Relaxed structures: Pm-3m CoAl(110) on Fm-3m Cu(111)

6 cells of CoAl(110) on 12 of Cu(111), with [1-10] along [01-1]; the film is strained by +3.5% and −5.0% in the plane and −0.1% along its normal. The learned potential PET-MAD placed the film on the substrate, for up to three pairs of terminations. DFT then relaxed up to 6 Å on each side of the interface, with the rest of the substrate held and the rest of the film rigid, and the same atoms of each slab alone.

The interface (36 Al, 36 Co and 72 Cu atoms), relaxed in r2SCAN+rVV10:
144
Lattice="-3.7859 -6.5574 0 7.5718 -4.3716 0 0 0 35.84" pbc="T T F"
Cu 1.262 -8.019 6.755
Cu 3.787 -8.019 6.755
Cu -2.523 -5.834 6.755
Cu 0.001 -5.834 6.755
Cu 2.524 -5.834 6.755
Cu 5.048 -5.834 6.755
Cu -1.261 -3.648 6.755
Cu 1.262 -3.648 6.755
Cu 3.786 -3.648 6.755
Cu 6.31 -3.648 6.755
Cu 0.001 -1.462 6.755
Cu 2.525 -1.462 6.755
Cu 3.786 -9.477 8.783
Cu 0 -7.291 8.783
Cu 2.524 -7.291 8.783
Cu 5.048 -7.291 8.783
Cu -1.262 -5.106 8.783
Cu 1.262 -5.106 8.783
Cu 3.786 -5.106 8.783
Cu 6.31 -5.106 8.783
Cu 0 -2.92 8.783
Cu 2.524 -2.92 8.783
Cu 5.048 -2.92 8.783
Cu 1.262 -0.734 8.783
Cu 0.005 -8.741 10.816
Cu 2.529 -8.741 10.816
Cu -3.781 -6.555 10.816
Cu -1.257 -6.555 10.816
Cu 1.267 -6.555 10.816
Cu 3.791 -6.555 10.816
Cu -2.519 -4.369 10.816
Cu 0.005 -4.369 10.816
Cu 2.529 -4.369 10.816
Cu 5.053 -4.369 10.816
Cu -1.257 -2.184 10.816
Cu 1.267 -2.184 10.816
Cu 2.534 -10.199 12.857
Cu -1.243 -8.02 12.855
Cu 1.278 -8.018 12.858
Cu 3.806 -8.008 12.862
Cu -2.515 -5.835 12.851
Cu 0.009 -5.831 12.853
Cu 2.528 -5.826 12.86
Cu 5.053 -5.843 12.861
Cu -1.246 -3.645 12.863
Cu 1.274 -3.64 12.854
Cu 3.802 -3.648 12.861
Cu 0.013 -1.453 12.851
Cu 3.776 -9.454 14.894
Cu 1.236 -9.449 14.903
Cu -2.52 -7.284 14.881
Cu 0.004 -7.281 14.908
Cu 2.534 -7.272 14.905
Cu 5.06 -7.291 14.938
Cu -1.286 -5.098 14.903
Cu 1.218 -5.066 14.883
Cu 3.775 -5.109 14.911
Cu 6.284 -5.091 14.886
Cu -0.004 -2.883 14.906
Cu 2.533 -2.911 14.913
Cu 2.459 -8.735 16.937
Cu -1.242 -6.575 16.944
Cu 1.299 -6.478 16.907
Cu 2.469 -4.43 16.929
Cu 4.98 -4.294 16.939
Cu 0 -0.015 16.864
Cu 4.989 -8.778 17.016
Cu 3.862 -6.593 16.997
Cu 6.314 -6.484 16.991
Cu -0.114 -4.301 16.958
Cu 1.318 -2.191 16.953
Cu -0.009 -8.703 17.066
Co 1.29 -9.4 19.126
Al 3.454 -8.407 19.122
Co -1.355 -7.875 19.119
Co 5.646 -7.552 19.121
Co 3.026 -6.018 19.135
Al -1.588 -5.51 19.119
Al 5.331 -5.215 19.127
Co 0.691 -4.665 19.143
Al 2.844 -3.642 19.133
Al 0.247 -2.265 19.121
Co 3.75 -10.792 19.185
Al 0.868 -7.055 19.15
Al 2.492 -10.086 21.11
Co 4.703 -9.168 21.147
Al -0.034 -8.631 21.101
Co 2.172 -7.718 21.145
Al -2.561 -7.168 21.103
Al 4.374 -6.803 21.09
Co -0.35 -6.264 21.145
Co 6.588 -5.902 21.147
Al 1.859 -5.348 21.129
Co 4.069 -4.439 21.144
Al -0.655 -3.898 21.09
Co 1.544 -2.978 21.143
Co 3.752 -10.815 23.121
Co 1.228 -9.357 23.12
Al 3.439 -8.446 23.121
Co -1.296 -7.899 23.12
Co 5.646 -7.535 23.118
Al 0.912 -6.99 23.124
Co 3.122 -6.079 23.122
Al -1.612 -5.53 23.12
Al 5.329 -5.169 23.121
Co 0.596 -4.62 23.122
Al 2.806 -3.709 23.122
Al 0.281 -2.254 23.121
Al 2.49 -10.086 25.122
Co 4.699 -9.175 25.113
Al -0.034 -8.628 25.122
Co 2.175 -7.718 25.113
Al -2.558 -7.171 25.122
Al 4.383 -6.807 25.122
Co -0.349 -6.26 25.113
Co 6.592 -5.896 25.113
Al 1.859 -5.35 25.122
Co 4.068 -4.439 25.113
Al -0.665 -3.893 25.122
Co 1.544 -2.982 25.113
Co 3.752 -10.815 27.063
Co 1.228 -9.357 27.063
Al 3.436 -8.447 27.11
Co -1.296 -7.9 27.063
Co 5.645 -7.536 27.063
Al 0.912 -6.989 27.11
Co 3.121 -6.079 27.063
Al -1.612 -5.532 27.11
Al 5.329 -5.168 27.11
Co 0.597 -4.622 27.063
Al 2.805 -3.711 27.11
Al 0.281 -2.253 27.11
Co 4.7 -9.174 29.002
Co 2.176 -7.716 29.002
Co -0.348 -6.259 29.002
Co 6.593 -5.895 29.002
Co 4.069 -4.438 29.002
Co 1.545 -2.98 29.002
Al 2.491 -10.083 29.162
Al -0.033 -8.626 29.162
Al -2.557 -7.169 29.162
Al 4.384 -6.804 29.162
Al 1.86 -5.347 29.162
Al -0.664 -3.89 29.162

The strained slab of Pm-3m CoAl(110) alone (36 Al and 36 Co atoms), relaxed in r2SCAN+rVV10:
72
Lattice="-3.7859 -6.5574 0 7.5718 -4.3716 0 0 0 24" pbc="T T F"
Al 3.442 -8.447 6.886
Al 0.918 -6.99 6.886
Al -1.606 -5.533 6.886
Al 5.334 -5.169 6.886
Al 2.81 -3.712 6.886
Al 0.287 -2.254 6.886
Co 3.757 -10.815 7.076
Co 1.233 -9.358 7.076
Co -1.291 -7.901 7.076
Co 5.65 -7.537 7.076
Co 3.126 -6.079 7.076
Co 0.602 -4.622 7.076
Al 2.495 -10.087 8.977
Co 4.703 -9.176 9.018
Al -0.029 -8.63 8.977
Co 2.179 -7.719 9.018
Al -2.553 -7.172 8.977
Al 4.388 -6.808 8.977
Co -0.344 -6.262 9.018
Co 6.596 -5.897 9.018
Al 1.864 -5.351 8.977
Co 4.072 -4.44 9.018
Al -0.66 -3.894 8.977
Co 1.548 -2.983 9.018
Co 3.757 -10.815 10.997
Co 1.233 -9.358 10.997
Al 3.441 -8.447 10.981
Co -1.291 -7.901 10.997
Co 5.65 -7.537 10.997
Al 0.918 -6.99 10.981
Co 3.126 -6.079 10.997
Al -1.606 -5.533 10.981
Al 5.334 -5.169 10.981
Co 0.602 -4.622 10.997
Al 2.811 -3.712 10.981
Al 0.287 -2.254 10.981
Al 2.495 -10.087 12.993
Co 4.704 -9.176 12.984
Al -0.029 -8.63 12.993
Co 2.18 -7.719 12.984
Al -2.553 -7.172 12.993
Al 4.388 -6.808 12.993
Co -0.344 -6.261 12.984
Co 6.597 -5.897 12.984
Al 1.864 -5.351 12.993
Co 4.073 -4.44 12.984
Al -0.66 -3.894 12.993
Co 1.549 -2.983 12.984
Co 3.757 -10.816 14.935
Co 1.233 -9.358 14.935
Co -1.291 -7.901 14.935
Co 5.65 -7.537 14.935
Co 3.126 -6.08 14.935
Co 0.602 -4.623 14.935
Al 3.441 -8.448 14.981
Al 0.917 -6.991 14.981
Al -1.607 -5.533 14.981
Al 5.334 -5.169 14.981
Al 2.81 -3.712 14.981
Al 0.286 -2.255 14.981
Co 4.705 -9.175 16.874
Co 2.181 -7.717 16.874
Co -0.343 -6.26 16.874
Co 6.598 -5.896 16.874
Co 4.074 -4.439 16.874
Co 1.55 -2.982 16.874
Al 2.496 -10.084 17.034
Al -0.028 -8.627 17.034
Al -2.552 -7.17 17.034
Al 4.389 -6.806 17.034
Al 1.865 -5.348 17.034
Al -0.659 -3.891 17.034
